Relaxed crystal structures

GdNi2 (Fd-3m), relaxed in PBE:
{"group": "Fd-3m", "origin": 2, "cell": {"a": 7.209}, "sites": [["Gd", "8a", 0.125, 0.125, 0.125], ["Ni", "16d", 0.5, 0.5, 0.5]]}

GdBe2 (Fd-3m), relaxed in PBE:
{"group": "Fd-3m", "origin": 2, "cell": {"a": 7.13}, "sites": [["Gd", "8a", 0.125, 0.125, 0.125], ["Be", "16d", 0.5, 0.5, 0.5]]}

Li2Gd (Fd-3m), relaxed in PBE:
{"group": "Fd-3m", "origin": 2, "cell": {"a": 8.348}, "sites": [["Gd", "8a", 0.125, 0.125, 0.125], ["Li", "16d", 0.5, 0.5, 0.5]]}

CaGd2 (Fd-3m), relaxed in PBE:
{"group": "Fd-3m", "origin": 2, "cell": {"a": 9.599}, "sites": [["Ca", "8a", 0.125, 0.125, 0.125], ["Gd", "16d", 0.5, 0.5, 0.5]]}
